Relaxed point defects in SbAg3Ta2Cs6Te8Se4 (Fddd)

Each is one defect in a periodic cell, named by the atoms that it adds and removes. Nearby atoms may have rearranged, and its site needn't be the most stable one. Unless it was free, the lattice is the bulk crystal's, which may come from another functional.

One Ag vacancy (Ag11Cs24Sb4Se16Ta8Te32, net moment 0.5 μB), relaxed in r2SCAN+rVV10:
95
Lattice="0 14.6247 0 0 -7.3123 12.7882 19.6182 -14.6247 0" pbc="T T T"
Cs 10.415 -2.118 1.415
Cs 13.949 -8.845 1.466
Te 17.529 -6.979 1.506
Te 10.554 -6.792 1.538
Te 13.95 -3.971 1.459
Te 4.921 2.501 1.521
Cs 0.696 5.057 1.532
Te 16.802 -11.366 1.618
Te 6.941 -3.974 1.615
Cs 3.907 -1.682 1.579
Cs 17.252 -1.756 1.676
Te 0.819 0.676 1.674
Cs 7.383 5.579 1.69
Te 7.15 0.77 1.756
Se 13.998 0.309 1.923
Se 10.431 3.409 1.885
Se 4.237 7.581 1.945
Se 0.704 10.624 1.888
Ag 15.86 -5.439 3.05
Ta 18.988 -5.523 3.179
Sb 12.255 -5.371 3.177
Ag 12.191 1.821 3.158
Ag 2.444 9.092 3.221
Ta 15.299 -12.803 3.252
Ta 5.522 -5.5 3.265
Ag 8.646 -5.393 3.251
Ta 9.081 1.992 3.26
Ag 18.488 -12.68 3.393
Sb 2.639 1.873 3.398
Se 10.32 0.279 4.363
Se 13.944 -11.306 4.544
Se 0.668 7.591 4.51
Se 4.174 -4.054 4.61
Cs 17.096 -9.097 4.751
Te 13.947 -6.783 4.822
Te 17.489 -4.091 4.822
Cs 7.251 -1.807 4.815
Te 16.798 -14.232 4.912
Te 7.049 -6.907 4.904
Te 10.564 -3.984 4.893
Cs 10.572 -8.764 4.971
Cs 14.061 -2.197 4.961
Cs 0.636 -1.524 5.013
Te 4.033 0.228 5.048
Te 7.711 3.348 4.953
Cs 4.24 5.147 4.978
Te 0.758 3.341 5.07
Te 18.93 -10.644 7.779
Cs 15.422 -12.513 7.904
Cs 18.905 -5.812 7.854
Cs 5.656 -5.22 7.935
Te 9.055 -3.274 7.916
Te 12.616 -0.441 7.927
Cs 9.094 1.479 7.878
Te 2.849 6.916 7.949
Te 11.922 -10.605 7.95
Te 15.49 -7.773 7.978
Te 2.138 -3.3 8.007
Te 5.658 -0.469 8.018
Cs 12.268 -5.523 8.06
Cs 2.447 1.719 8.137
Se 9.117 -7.662 8.312
Se 15.424 -3.393 8.301
Se 5.604 3.921 8.306
Se 18.938 -15.008 8.375
Ag 1.158 5.388 9.477
Ag 7.363 -9.192 9.619
Ta 10.445 -9.173 9.616
Ag 13.583 -9.201 9.641
Sb 17.183 -9.25 9.577
Sb 7.377 -1.888 9.636
Ag 10.97 -1.884 9.591
Ta 14.09 -1.884 9.6
Ta 4.288 5.434 9.617
Ag 17.174 -16.535 9.667
Ta 0.64 -1.897 9.682
Ag 3.782 -1.89 9.709
Se 15.392 -14.997 10.926
Se 9.135 -10.694 10.93
Se 18.941 -18.055 10.972
Se 5.601 -7.722 10.985
Cs 12.282 -12.841 11.115
Te 18.899 -7.849 11.21
Cs 2.497 -5.565 11.166
Te 2.768 3.982 11.225
Cs 18.911 -12.514 11.318
Te 15.468 -10.59 11.34
Te 11.93 -7.723 11.269
Cs 9.067 -5.272 11.347
Te 12.608 -3.338 11.252
Te 9.075 -0.452 11.272
Cs 15.495 -5.821 11.364
Te 5.737 -3.315 11.384
Te 2.11 -0.459 11.363
Cs 5.656 1.523 11.382
